Relaxed crystal structures

MgZnSiO4 (Pnma), relaxed in r2SCAN:
{"group": "Pbnm", "cell": {"a": 4.775, "b": 10.256, "c": 5.98}, "sites": [["Zn", "4a", 0, 0, 0], ["Mg", "4c", 0.9904, 0.2762, 0.25], ["Si", "4c", 0.426, 0.0952, 0.25], ["O", "4c", 0.7655, 0.0951, 0.25], ["O", "4c", 0.2138, 0.4471, 0.25], ["O", "8d", 0.2789, 0.165, 0.0333]]}

CaZnSiO4 (Pnma), relaxed in r2SCAN:
{"group": "Pbnm", "cell": {"a": 4.835, "b": 11.092, "c": 6.401}, "sites": [["Zn", "4a", 0, 0, 0], ["Ca", "4c", 0.9734, 0.2757, 0.25], ["Si", "4c", 0.4092, 0.0815, 0.25], ["O", "4c", 0.7441, 0.0791, 0.25], ["O", "4c", 0.2447, 0.4477, 0.25], ["O", "8d", 0.2733, 0.1485, 0.0458]]}

Sr2ZnSi2O7 (P-421m), relaxed in r2SCAN:
{"group": "P-42_1m", "cell": {"a": 8.002, "c": 5.17}, "sites": [["Sr", "4e", 0.3345, 0.1655, 0.5069], ["Zn", "2a", 0, 0, 0], ["Si", "4e", 0.1388, 0.3612, 0.9471], ["O", "2c", 0.5, 0, 0.1605], ["O", "4e", 0.1397, 0.3603, 0.2567], ["O", "8f", 0.0799, 0.1903, 0.8012]]}

CaZnSiO4 (Pnma), relaxed in HSEsol:
{"group": "Pbnm", "cell": {"a": 4.8, "b": 11.034, "c": 6.345}, "sites": [["Zn", "4a", 0, 0, 0], ["Ca", "4c", 0.9756, 0.2753, 0.25], ["Si", "4c", 0.4104, 0.0812, 0.25], ["O", "4c", 0.7465, 0.0791, 0.25], ["O", "4c", 0.2441, 0.4475, 0.25], ["O", "8d", 0.2739, 0.1482, 0.0451]]}

MgZnSiO4 (Imma), relaxed in r2SCAN:
{"group": "Imma", "cell": {"a": 5.771, "b": 5.695, "c": 8.097}, "sites": [["Zn", "4a", 0, 0, 0], ["Mg", "4d", 0.25, 0.25, 0.75], ["Si", "4e", 0, 0.25, 0.3742], ["O", "8h", 0, 0.0105, 0.2573], ["O", "8i", 0.2336, 0.25, 0.4942]]}

CdZnSiO4 (Pnma), relaxed in r2SCAN:
{"group": "Pbnm", "cell": {"a": 4.837, "b": 10.966, "c": 6.296}, "sites": [["Zn", "4a", 0, 0, 0], ["Cd", "4c", 0.9772, 0.2774, 0.25], ["Si", "4c", 0.4147, 0.0854, 0.25], ["O", "4c", 0.7492, 0.0817, 0.25], ["O", "4c", 0.24, 0.4499, 0.25], ["O", "8d", 0.2741, 0.1514, 0.0419]]}

Zn2SiO4 (Imma), relaxed in r2SCAN:
{"group": "Imma", "cell": {"a": 5.736, "b": 11.499, "c": 8.388}, "sites": [["Zn", "4a", 0, 0, 0], ["Zn", "4e", 0, 0.25, 0.9697], ["Zn", "8g", 0.25, 0.1258, 0.25], ["Si", "8h", 0, 0.1208, 0.6172], ["O", "4e", 0, 0.25, 0.2148], ["O", "4e", 0, 0.25, 0.715], ["O", "8h", 0, 0.988, 0.257], ["O", "16j", 0.2633, 0.123, 0.9916]]}

MgZnSiO4 (Imma), relaxed in r2SCAN:
{"group": "Imma", "cell": {"a": 5.691, "b": 11.508, "c": 8.339}, "sites": [["Mg", "4a", 0, 0, 0], ["Mg", "4e", 0, 0.25, 0.9689], ["Zn", "8g", 0.25, 0.1265, 0.25], ["Si", "8h", 0, 0.1207, 0.6174], ["O", "4e", 0, 0.25, 0.214], ["O", "4e", 0, 0.25, 0.7166], ["O", "8h", 0, 0.9876, 0.2545], ["O", "16j", 0.2599, 0.123, 0.9898]]}

MgZnSiO4 (R-3), relaxed in r2SCAN:
{"group": "R-3", "cell": {"a": 13.932, "c": 9.317}, "sites": [["Mg", "18f", 0.0169, 0.2087, 0.0855], ["Zn", "18f", 0.0249, 0.217, 0.4198], ["Si", "18f", 0.0164, 0.2114, 0.7501], ["O", "18f", 0.0054, 0.3226, 0.749], ["O", "18f", 0.0759, 0.2038, 0.8966], ["O", "18f", 0.085, 0.2103, 0.607], ["O", "18f", 0.1051, 0.2147, 0.2511]]}
